Relaxed structures from a DFT study of the reaction Zr-O + H2O → Zr-OH + H-O of one molecule with one Zr-O bond in amorphous Zr2Al2O7

They can include metastable forms, forms that only their symmetry keeps from distorting, and reference structures, such as a clean host or a free molecule. Many lattices were held, and may come from another functional. Learned potentials proposed many of the starting structures, and made any amorphous part.

A cell of the film after the reaction (20 Al, 2 H, 71 O and 20 Zr atoms), relaxed in r2SCAN+rVV10:
113
Lattice="10.7148 -0.112 -0.1172 -0.1106 10.9551 0.1812 -0.1167 0.1838 10.5795" pbc="T T T"
O 9.411 2.398 0.084
O 4.89 0.808 0.247
Al 8.431 8.758 0.207
O 9.303 7.233 0.296
O 7.763 10.551 0.347
Zr 9.801 0.404 0.41
O 6.969 5.449 0.475
O 1.401 7.444 0.551
O 9.524 4.946 0.735
Zr 2.976 0.409 1.109
O 3.359 9.043 1.159
O 0.847 3.305 1.315
O 2.869 5.208 1.273
Al 5.448 5.023 1.369
Al 8.315 6.216 1.388
O 0.893 10.879 1.446
O 7.549 3.06 1.604
O 4.873 6.677 1.669
O 7.467 7.954 1.781
O 9.535 9.429 1.796
Zr 5.377 8.511 1.913
Zr 9.591 3.388 2.097
O 3.145 2.187 2.242
Zr 2.678 7.11 2.2
O 9.96 1.29 2.256
Zr 2.162 3.931 2.712
Al 0.435 9.751 2.708
O 5.347 4.145 2.874
O 8.299 5.34 2.94
O 1.532 8.543 3.286
Zr 6.672 2.838 3.426
O 2.789 10.877 3.395
O 7.792 0.324 3.527
O 5.283 1.3 3.477
O 0.242 4.333 3.538
Zr 8.361 9.135 3.52
O 4.045 8.156 3.55
O 2.396 5.813 3.749
O 6.299 9.198 3.725
Al 9.421 0.962 3.889
Al 3.437 1.498 3.907
O 8.907 2.722 4.027
O 10.282 10.178 4.104
Al 2.898 9.355 4.314
Al 8.2 6.004 4.521
O 9.137 7.556 4.475
Al 5.994 10.897 4.45
O 2.071 2.748 4.553
O 6.466 6.256 4.961
O 4.515 9.938 5.224
Zr -0.008 3.503 5.323
O 10.435 1.132 5.437
O 6.813 3.454 5.442
Al 2.324 5.974 5.525
Zr 5.373 7.925 5.563
O 8.066 9.796 5.609
O 3.735 1.41 5.663
O 9.338 5.279 5.702
H 7.741 10.713 5.705
O 1.915 9.691 5.817
O 6.409 0.748 5.87
O 3.832 4.792 5.855
Al 0.287 10.424 5.943
O 3.43 7.428 5.954
O 1.03 7.16 6.111
O 1.364 4.601 6.229
Al 9.967 7.233 6.259
Zr 5.736 4.833 6.498
Zr 2.928 3.092 6.686
O 8.028 7.527 6.713
O 9.28 2.96 6.931
O 10.13 9.024 6.891
Al 2.2 8.291 6.984
O 5.989 9.177 7.146
Zr 4.49 10.939 7.093
Zr 7.161 2.1 7.223
Al 10.234 1.414 7.382
O 5.206 2.975 7.397
Al 9.118 4.778 7.433
O 5.487 6.673 7.406
H 7.692 6.945 7.413
O 8.628 0.572 7.531
O 0.674 11.052 7.646
O 1.121 2.531 7.699
Zr 8.113 9.447 7.702
O 7.386 4.588 7.932
O 9.857 6.438 7.904
O 3.601 9.183 8.024
O 3.416 1.276 8.096
O 5.99 0.419 8.375
O 3.294 4.089 8.561
O 1.3 8.153 8.627
Al 0.339 9.657 8.723
Al 1.797 0.986 8.774
Zr 5.259 8.098 8.842
O 9.682 4.355 9.055
O 7.31 8.407 9.274
O -0.01 1.314 9.392
O 6.727 2.483 9.43
Zr 4.538 2.619 9.41
O 9.555 9.647 9.513
O 1.369 5.186 9.732
O 3.617 7.094 9.704
O 1.801 10.314 9.785
Zr 0.528 3.325 9.928
Zr -0.119 6.544 9.905
Al 3.15 5.316 9.982
Al 6.138 0.112 10.103
Zr 7.825 4.017 10.107
Al 2.446 8.608 10.092
O 2.351 2.038 10.209
O 5.415 9.393 10.544
O 4.655 4.343 10.559
